Relaxed structures from a DFT study of cyclo[CCH(O)CH2CH2CCHCH2CH2] adsorbed on Ir(111)

They can include metastable forms and reference structures, such as a clean host or a free molecule. Learned potentials proposed many of the starting structures, and made any amorphous part.

A slab (C8H10Ir96O), relaxed in rev-vdW-DF2 with the first 64 atoms held:
115
Lattice="10.9144 0 0 -5.4572 9.4522 0 0 0 27.5" pbc="T T F"
Ir 1.364 0.788 6
Ir 4.093 0.788 6
Ir 6.822 0.788 6
Ir 9.55 0.788 6
Ir 0 3.151 6
Ir 2.729 3.151 6
Ir 5.457 3.151 6
Ir 8.186 3.151 6
Ir -1.364 5.514 6
Ir 1.364 5.514 6
Ir 4.093 5.514 6
Ir 6.822 5.514 6
Ir -2.729 7.877 6
Ir 0 7.877 6
Ir 2.729 7.877 6
Ir 5.457 7.877 6
Ir 0 0 8.228
Ir 2.729 0 8.228
Ir 5.457 0 8.228
Ir 8.186 0 8.228
Ir -1.364 2.363 8.228
Ir 1.364 2.363 8.228
Ir 4.093 2.363 8.228
Ir 6.822 2.363 8.228
Ir -2.729 4.726 8.228
Ir 0 4.726 8.228
Ir 2.729 4.726 8.228
Ir 5.457 4.726 8.228
Ir -4.093 7.089 8.228
Ir -1.364 7.089 8.228
Ir 1.364 7.089 8.228
Ir 4.093 7.089 8.228
Ir 0 1.575 10.456
Ir 2.729 1.575 10.456
Ir 5.457 1.575 10.456
Ir 8.186 1.575 10.456
Ir -1.364 3.938 10.456
Ir 1.364 3.938 10.456
Ir 4.093 3.938 10.456
Ir 6.822 3.938 10.456
Ir -2.729 6.301 10.456
Ir 0 6.301 10.456
Ir 2.729 6.301 10.456
Ir 5.457 6.301 10.456
Ir -4.093 8.665 10.456
Ir -1.364 8.665 10.456
Ir 1.364 8.665 10.456
Ir 4.093 8.665 10.456
Ir 1.364 0.788 12.684
Ir 4.093 0.788 12.684
Ir 6.822 0.788 12.684
Ir 9.55 0.788 12.684
Ir 0 3.151 12.684
Ir 2.729 3.151 12.684
Ir 5.457 3.151 12.684
Ir 8.186 3.151 12.684
Ir -1.364 5.514 12.684
Ir 1.364 5.514 12.684
Ir 4.093 5.514 12.684
Ir 6.822 5.514 12.684
Ir -2.729 7.877 12.684
Ir 0 7.877 12.684
Ir 2.729 7.877 12.684
Ir 5.457 7.877 12.684
Ir 0.006 0.014 14.892
Ir 2.736 0.003 14.901
Ir -1.352 2.381 14.936
Ir 1.372 2.375 14.903
Ir 4.093 2.35 14.895
Ir 6.827 2.351 14.895
Ir -2.692 4.716 14.932
Ir 0.01 4.724 14.921
Ir 2.719 4.717 14.897
Ir 5.459 4.723 14.893
Ir -4.078 7.09 14.888
Ir -1.353 7.095 14.895
Ir 1.356 7.089 14.908
Ir 4.083 7.086 14.899
Ir 0.006 9.431 14.915
Ir 2.729 9.449 14.897
Ir 8.18 1.549 17.071
Ir 0.038 1.554 17.076
Ir 2.747 1.572 17.084
Ir 5.462 1.582 17.08
Ir -1.396 3.909 17.15
Ir 4.116 3.911 17.074
Ir 6.798 3.92 17.069
Ir -2.77 6.303 17.054
Ir 2.815 6.303 17.055
Ir 5.484 6.305 17.067
Ir -4.082 8.667 17.075
Ir 4.128 8.677 17.072
Ir 1.372 3.968 17.218
Ir 0.011 6.3 17.241
Ir -1.349 8.634 17.189
Ir 1.408 8.668 17.187
C 0.801 5.2 18.835
C -0.543 7.606 18.813
H 2.893 5.95 18.955
O -1.33 3.984 19.117
C 0.756 8.24 19.188
H -2.415 6.698 19.387
C 1.919 5.937 19.571
H 0.62 9.228 19.665
C -0.28 4.673 19.765
C -1.458 7.001 19.866
C 1.686 7.386 20.049
H 2.668 7.883 20.122
H 2.277 5.311 20.413
H 0.202 3.943 20.456
C -0.905 5.785 20.641
H -1.734 7.792 20.59
H 1.28 7.376 21.076
H -1.737 5.321 21.195
H -0.167 6.098 21.393

A slab (C8H10Ir96O), relaxed in rev-vdW-DF2 with the first 64 atoms held:
115
Lattice="10.9144 0 0 -5.4572 9.4522 0 0 0 27.5" pbc="T T F"
Ir 1.364 0.788 6
Ir 4.093 0.788 6
Ir 6.822 0.788 6
Ir 9.55 0.788 6
Ir 0 3.151 6
Ir 2.729 3.151 6
Ir 5.457 3.151 6
Ir 8.186 3.151 6
Ir -1.364 5.514 6
Ir 1.364 5.514 6
Ir 4.093 5.514 6
Ir 6.822 5.514 6
Ir -2.729 7.877 6
Ir 0 7.877 6
Ir 2.729 7.877 6
Ir 5.457 7.877 6
Ir 0 0 8.228
Ir 2.729 0 8.228
Ir 5.457 0 8.228
Ir 8.186 0 8.228
Ir -1.364 2.363 8.228
Ir 1.364 2.363 8.228
Ir 4.093 2.363 8.228
Ir 6.822 2.363 8.228
Ir -2.729 4.726 8.228
Ir 0 4.726 8.228
Ir 2.729 4.726 8.228
Ir 5.457 4.726 8.228
Ir -4.093 7.089 8.228
Ir -1.364 7.089 8.228
Ir 1.364 7.089 8.228
Ir 4.093 7.089 8.228
Ir 0 1.575 10.456
Ir 2.729 1.575 10.456
Ir 5.457 1.575 10.456
Ir 8.186 1.575 10.456
Ir -1.364 3.938 10.456
Ir 1.364 3.938 10.456
Ir 4.093 3.938 10.456
Ir 6.822 3.938 10.456
Ir -2.729 6.301 10.456
Ir 0 6.301 10.456
Ir 2.729 6.301 10.456
Ir 5.457 6.301 10.456
Ir -4.093 8.665 10.456
Ir -1.364 8.665 10.456
Ir 1.364 8.665 10.456
Ir 4.093 8.665 10.456
Ir 1.364 0.788 12.684
Ir 4.093 0.788 12.684
Ir 6.822 0.788 12.684
Ir 9.55 0.788 12.684
Ir 0 3.151 12.684
Ir 2.729 3.151 12.684
Ir 5.457 3.151 12.684
Ir 8.186 3.151 12.684
Ir -1.364 5.514 12.684
Ir 1.364 5.514 12.684
Ir 4.093 5.514 12.684
Ir 6.822 5.514 12.684
Ir -2.729 7.877 12.684
Ir 0 7.877 12.684
Ir 2.729 7.877 12.684
Ir 5.457 7.877 12.684
Ir 0 0.002 14.908
Ir -1.356 2.348 14.895
Ir 1.371 2.346 14.909
Ir 4.095 2.348 14.898
Ir 6.833 2.348 14.89
Ir -2.722 4.732 14.915
Ir 0.004 4.727 14.894
Ir 2.734 4.726 14.896
Ir 5.465 4.73 14.885
Ir -4.069 7.098 14.933
Ir -1.376 7.091 14.93
Ir 1.37 7.093 14.895
Ir 4.112 7.102 14.905
Ir -2.731 9.435 14.898
Ir -0.009 9.435 14.91
Ir 2.738 9.446 14.901
Ir 2.76 1.62 17.056
Ir 5.488 1.562 17.077
Ir 8.186 1.569 17.068
Ir -1.338 3.915 17.061
Ir 4.117 3.936 17.072
Ir 6.821 3.903 17.068
Ir 1.38 3.964 17.077
Ir -2.675 6.242 17.143
Ir 5.458 6.239 17.059
Ir 0.049 6.303 17.075
Ir 2.747 6.295 17.084
Ir 1.366 8.649 17.085
Ir 0.014 1.619 17.161
Ir -1.409 8.678 17.215
Ir 4.102 8.655 17.197
Ir -4.119 8.639 17.255
C -2.802 8.739 18.85
C 5.356 8.908 18.828
H 3.095 1.456 18.965
O -2.32 6.361 19.098
C 0.061 0.901 19.159
H 6.353 6.177 19.423
C 2.612 0.618 19.59
H 10.067 1.321 19.63
C -2.914 7.486 19.729
H 4.451 7.343 20.006
C 5.358 7.97 20.031
C 1.26 1.172 20.072
C 6.556 7.017 20.117
H 1.365 2.257 20.233
H 3.335 0.597 20.43
H -2.329 7.66 20.658
H 5.28 8.585 20.944
H 1.032 0.737 21.063
H 6.596 6.565 21.122
